Relaxed crystal structures

HfTe4 (P4/mcc), relaxed in optB86b-vdW:
{"group": "P4/mcc", "cell": {"a": 6.565, "c": 7.143}, "sites": [["Hf", "2a", 0, 0, 0.25], ["Te", "8m", 0.1445, 0.3324, 0]]}

HfTe4 (P21/m), relaxed in optB86b-vdW:
{"group": "P2_1/m", "cell": {"a": 9.949, "b": 3.969, "c": 8.39, "beta": 100.06}, "sites": [["Hf", "2e", 0.189, 0.25, 0.1726], ["Te", "2e", 0.1206, 0.75, 0.911], ["Te", "2e", 0.1227, 0.75, 0.4099], ["Te", "2e", 0.384, 0.75, 0.3336], ["Te", "2e", 0.3923, 0.25, 0.9426]]}

BiAsTe3 (P21/m), relaxed in optB86b-vdW:
{"group": "P2_1/m", "cell": {"a": 7.157, "b": 4.183, "c": 11.095, "beta": 99.67}, "sites": [["Bi", "2e", 0.1499, 0.25, 0.1439], ["As", "2e", 0.2691, 0.25, 0.4965], ["Te", "2e", 0.5473, 0.25, 0.3478], ["Te", "2e", 0.7334, 0.25, 0.0322], ["Te", "2e", 0.9555, 0.25, 0.6543]]}

BiAsTe3 (R3m), relaxed in optB86b-vdW:
{"group": "R3m", "cell": {"a": 4.238, "c": 30.129}, "sites": [["Bi", "3a", 0, 0, 0.4054], ["As", "3a", 0, 0, 0.6088], ["Te", "3a", 0, 0, 0.0014], ["Te", "3a", 0, 0, 0.7998], ["Te", "3a", 0, 0, 0.2254]]}

Bi3AsTe6 (R3m), relaxed in optB86b-vdW:
{"group": "R3m", "cell": {"a": 4.327, "c": 60.866}, "sites": [["Bi", "3a", 0, 0, 0], ["Bi", "3a", 0, 0, 0.1044], ["Bi", "3a", 0, 0, 0.5062], ["As", "3a", 0, 0, 0.6037], ["Te", "3a", 0, 0, 0.2021], ["Te", "3a", 0, 0, 0.2991], ["Te", "3a", 0, 0, 0.4086], ["Te", "3a", 0, 0, 0.6962], ["Te", "3a", 0, 0, 0.8053], ["Te", "3a", 0, 0, 0.9129]]}

ZrTe4 (P4/mcc), relaxed in optB86b-vdW:
{"group": "P4/mcc", "cell": {"a": 6.569, "c": 7.149}, "sites": [["Zr", "2a", 0, 0, 0.25], ["Te", "8m", 0.1463, 0.335, 0]]}

ZrTe4 (P21/m), relaxed in optB86b-vdW:
{"group": "P2_1/m", "cell": {"a": 9.952, "b": 3.987, "c": 8.417, "beta": 100}, "sites": [["Zr", "2e", 0.1892, 0.25, 0.1731], ["Te", "2e", 0.1219, 0.75, 0.9092], ["Te", "2e", 0.1246, 0.75, 0.4125], ["Te", "2e", 0.3849, 0.75, 0.3349], ["Te", "2e", 0.3928, 0.25, 0.9428]]}
